Relaxed structures from a DFT study of these cases:
- rutile TiO2 with 1 Sc for Ti and 1 Sb for Ti in 8 formula units; lowest arrangement found, stress-free
- anatase TiO2 with 1 Sc for Ti and 1 Sb for Ti in 8 formula units; lowest arrangement found, stress-free
- α-PbO2-type TiO2 with 1 Sc for Ti and 1 Sb for Ti in 8 formula units; lowest arrangement found, stress-free

They can include metastable forms, forms that only their symmetry keeps from distorting, and reference structures, such as a clean host or a free molecule. Many lattices were held, and may come from another functional. Learned potentials proposed many of the starting structures, and made any amorphous part.

A crystal, started in the rutile structure (16 O, 1 Sb, 1 Sc and 6 Ti atoms), loosely relaxed in PBEsol with the lattice free:
24
Lattice="4.603 4.6041 -0.0025 4.6655 -4.6666 -0.0076 -4.6277 0.028 -5.9986" pbc="T T T"
O -1.378 -1.393 -5.884
Ti -0.058 0.057 -5.884
O 1.377 1.366 -5.88
Ti 2.247 -2.267 -4.589
O 0.903 -0.916 -4.506
O -0.909 0.895 -4.476
O 3.711 0.871 -4.541
Ti 2.344 2.267 -4.532
O 0.889 3.696 -4.54
O 1.424 -3.255 -3.118
O 3.237 -1.445 -3.114
Sb 4.634 -0.052 -3.034
Ti -0.001 0.057 -2.974
O 1.403 1.387 -2.972
O 3.202 3.184 -2.979
Ti 2.3 2.356 -1.552
O 3.8 -3.817 -1.506
Sc 2.338 -2.363 -1.49
O 5.551 -0.959 -1.503
O 0.878 -0.892 -1.517
O 3.73 0.86 -1.492
Ti 0.068 -0.042 -0.098
O 1.403 1.39 -0.02
O 3.192 3.179 -0.025

A crystal, started in the rutile structure (ScTi6SbO16), relaxed in PBEsol with the lattice free:
{"group": "C2/m", "cell": {"a": 13.688, "b": 6.537, "c": 6.572, "beta": 118.55}, "sites": [["O", "4i", 0.0004, 0, 0.1868], ["O", "4i", 0.0008, 0.5, 0.6926], ["O", "4i", 0.2496, 0, 0.4422], ["O", "4i", 0.2496, 0, 0.0551], ["O", "8j", 0.1256, 0.3029, 0.1255], ["O", "8j", 0.1344, 0.2, 0.6337], ["Sb", "2b", 0, 0.5, 0], ["Sc", "2c", 0, 0, 0.5], ["Ti", "4i", 0.1219, 0, 0.1085], ["Ti", "4i", 0.1323, 0.5, 0.6423], ["Ti", "4i", 0.2428, 0, 0.7242]]}

A crystal, started in the rutile structure (ScTi6SbO16), relaxed in r2SCAN+rVV10 with the lattice free:
{"group": "C2/m", "cell": {"a": 13.705, "b": 6.528, "c": 6.547, "beta": 118.45}, "sites": [["O", "4i", 0.0001, 0, 0.1867], ["O", "4i", 0.0005, 0.5, 0.6934], ["O", "4i", 0.2494, 0, 0.0545], ["O", "4i", 0.2495, 0, 0.4433], ["O", "8j", 0.1248, 0.3033, 0.1247], ["O", "8j", 0.1345, 0.2004, 0.6341], ["Sb", "2b", 0, 0.5, 0], ["Sc", "2c", 0, 0, 0.5], ["Ti", "4i", 0.122, 0, 0.1128], ["Ti", "4i", 0.1322, 0.5, 0.6384], ["Ti", "4i", 0.2432, 0, 0.7315]]}

A crystal, started in the rutile structure (ScTi6SbO16), relaxed in LDA with the lattice free:
{"group": "C2/m", "cell": {"a": 13.583, "b": 6.488, "c": 6.494, "beta": 118.52}, "sites": [["O", "4i", 0.0001, 0.5, 0.3083], ["O", "4i", 0.0004, 0, 0.1872], ["O", "4i", 0.2497, 0, 0.0545], ["O", "4i", 0.2497, 0, 0.4441], ["O", "8j", 0.1257, 0.3024, 0.1253], ["O", "8j", 0.1341, 0.2004, 0.6342], ["Sb", "2b", 0, 0.5, 0], ["Sc", "2c", 0, 0, 0.5], ["Ti", "4i", 0.1222, 0, 0.1155], ["Ti", "4i", 0.1322, 0.5, 0.6343], ["Ti", "4i", 0.2428, 0, 0.7366]]}

A crystal, started in the columbite structure (ScTi6SbO16), loosely relaxed in PBEsol with the lattice free:
{"group": "C2", "cell": {"a": 9.215, "b": 11.075, "c": 4.938, "beta": 90.53}, "sites": [["O", "4c", 0.1112, 0.0579, 0.8305], ["O", "4c", 0.1135, 0.942, 0.3281], ["O", "4c", 0.117, 0.4407, 0.3368], ["O", "4c", 0.1204, 0.5581, 0.8447], ["O", "4c", 0.1323, 0.8086, 0.8181], ["O", "4c", 0.1335, 0.1913, 0.3306], ["O", "4c", 0.1339, 0.308, 0.8328], ["O", "4c", 0.15, 0.6997, 0.3144], ["Sb", "2a", 0, 0.4223, 0], ["Sc", "2b", 0, 0.5999, 0.5], ["Ti", "2a", 0, 0.9096, 0], ["Ti", "2b", 0, 0.0897, 0.5], ["Ti", "4c", 0.2403, 0.1641, 0.9969], ["Ti", "4c", 0.2446, 0.8373, 0.4958]]}

A crystal, started in the columbite structure (16 O, 1 Sb, 1 Sc and 6 Ti atoms), loosely relaxed in PBEsol with the lattice free:
24
Lattice="-0.0181 -0.0027 4.9445 4.6142 5.5771 -0.0197 -4.5796 5.5485 0.0137" pbc="T T T"
O 3.651 4.992 0.303
O -1.244 2.162 0.394
O -1.041 4.903 0.419
O -1.21 7.641 0.403
Sb 0.032 0.899 1.23
Ti -2.178 3.728 1.241
Sc 2.281 3.762 1.233
Ti 0.01 6.526 1.292
O 1.24 2.145 2.095
O -3.52 4.894 2.095
O 0.959 4.996 2.137
O 1.258 7.697 2.09
O 3.531 6.212 2.844
O -1.258 3.434 2.858
O -1.068 6.253 2.883
O -1.181 8.967 2.975
Ti 0.015 4.589 3.698
Ti -2.24 7.393 3.744
Ti 2.232 7.354 3.689
Ti 0.058 10.058 3.702
O 1.198 3.429 4.455
O -3.487 6.212 4.533
O 1.306 8.97 4.537
O 1.064 6.225 4.579

A crystal, started in the columbite structure (ScTi6SbO16), loosely relaxed in PBEsol with the lattice free:
{"group": "C2", "cell": {"a": 9.182, "b": 11.106, "c": 4.956, "beta": 90.52}, "sites": [["O", "4c", 0.1138, 0.5577, 0.8252], ["O", "4c", 0.1145, 0.4424, 0.3361], ["O", "4c", 0.1152, 0.0615, 0.8291], ["O", "4c", 0.1191, 0.9417, 0.3509], ["O", "4c", 0.132, 0.1872, 0.3287], ["O", "4c", 0.1349, 0.305, 0.8314], ["O", "4c", 0.136, 0.6921, 0.3231], ["O", "4c", 0.145, 0.8005, 0.8167], ["Sb", "2a", 0, 0.4202, 0], ["Sc", "2a", 0, 0.9109, 0], ["Ti", "2b", 0, 0.0828, 0.5], ["Ti", "2b", 0, 0.5989, 0.5], ["Ti", "4c", 0.2394, 0.1657, 0.0069], ["Ti", "4c", 0.2448, 0.8351, 0.5047]]}

A crystal, started in the columbite structure (16 O, 1 Sb, 1 Sc and 6 Ti atoms), loosely relaxed in PBEsol with the lattice free:
24
Lattice="0.0205 -0.0016 4.9502 4.5962 5.5477 0.0172 -4.5994 5.5504 -0.0208" pbc="T T T"
O -1.367 7.737 0.333
O -1.219 2.112 0.422
O -1.062 4.848 0.392
O 3.54 4.878 0.386
Ti 0.079 0.96 1.22
Ti 2.277 3.711 1.196
Ti -2.304 3.832 1.257
Sc -0.035 6.521 1.253
O 1.239 2.103 2.067
O 1.062 4.841 2.101
O -3.569 4.917 2.066
O 1.319 7.757 2.104
O -1.244 8.967 2.832
O -1.208 3.433 2.861
O 3.582 6.146 2.885
O -1.109 6.168 2.975
Ti 0.084 4.629 3.713
Ti -2.285 7.342 3.712
Sb 2.349 7.444 3.726
Ti -0.083 10.114 3.705
O -3.547 6.185 4.546
O 1.103 6.151 4.492
O 1.226 3.445 4.556
O 1.252 8.955 4.605

A crystal, started in the columbite structure (ScTi6SbO16), relaxed in PBEsol with the lattice free:
{"group": "C2", "cell": {"a": 9.186, "b": 11.109, "c": 4.956, "beta": 90.47}, "sites": [["O", "4c", 0.112, 0.9439, 0.3262], ["O", "4c", 0.1152, 0.5648, 0.8293], ["O", "4c", 0.1169, 0.0592, 0.8344], ["O", "4c", 0.1193, 0.445, 0.3509], ["O", "4c", 0.1312, 0.6904, 0.3302], ["O", "4c", 0.1349, 0.1969, 0.3226], ["O", "4c", 0.1355, 0.8093, 0.8335], ["O", "4c", 0.1467, 0.3041, 0.8168], ["Sb", "2b", 0, 0.0828, 0.5], ["Sc", "2a", 0, 0.4138, 0], ["Ti", "2a", 0, 0.9046, 0], ["Ti", "2b", 0, 0.5864, 0.5], ["Ti", "4c", 0.2416, 0.6658, 0.0113], ["Ti", "4c", 0.2423, 0.3357, 0.5001]]}

A crystal, started in the columbite structure (ScTi6SbO16), loosely relaxed in r2SCAN+rVV10 with the lattice free:
{"group": "C2", "cell": {"a": 9.175, "b": 11.103, "c": 4.958, "beta": 90.45}, "sites": [["O", "4c", 0.1119, 0.9446, 0.3272], ["O", "4c", 0.1159, 0.5644, 0.8289], ["O", "4c", 0.1166, 0.0593, 0.8325], ["O", "4c", 0.1199, 0.4451, 0.3506], ["O", "4c", 0.1308, 0.6908, 0.33], ["O", "4c", 0.134, 0.1965, 0.323], ["O", "4c", 0.1351, 0.8092, 0.8336], ["O", "4c", 0.1466, 0.3038, 0.8164], ["Sb", "2b", 0, 0.0829, 0.5], ["Sc", "2a", 0, 0.4134, 0], ["Ti", "2a", 0, 0.9052, 0], ["Ti", "2b", 0, 0.5865, 0.5], ["Ti", "4c", 0.2419, 0.6656, 0.0108], ["Ti", "4c", 0.2428, 0.3359, 0.5004]]}

A crystal, started in the columbite structure (ScTi6SbO16), loosely relaxed in LDA with the lattice free:
{"group": "C2", "cell": {"a": 9.111, "b": 11.004, "c": 4.917, "beta": 90.48}, "sites": [["O", "4c", 0.1123, 0.9439, 0.3264], ["O", "4c", 0.1151, 0.5645, 0.8292], ["O", "4c", 0.1167, 0.0587, 0.8352], ["O", "4c", 0.1194, 0.4456, 0.3505], ["O", "4c", 0.1313, 0.6913, 0.3307], ["O", "4c", 0.135, 0.197, 0.3224], ["O", "4c", 0.1358, 0.8092, 0.833], ["O", "4c", 0.1459, 0.3035, 0.8168], ["Sb", "2b", 0, 0.0831, 0.5], ["Sc", "2a", 0, 0.4139, 0], ["Ti", "2a", 0, 0.9049, 0], ["Ti", "2b", 0, 0.5858, 0.5], ["Ti", "4c", 0.2418, 0.6661, 0.0114], ["Ti", "4c", 0.2431, 0.3355, 0.5001]]}
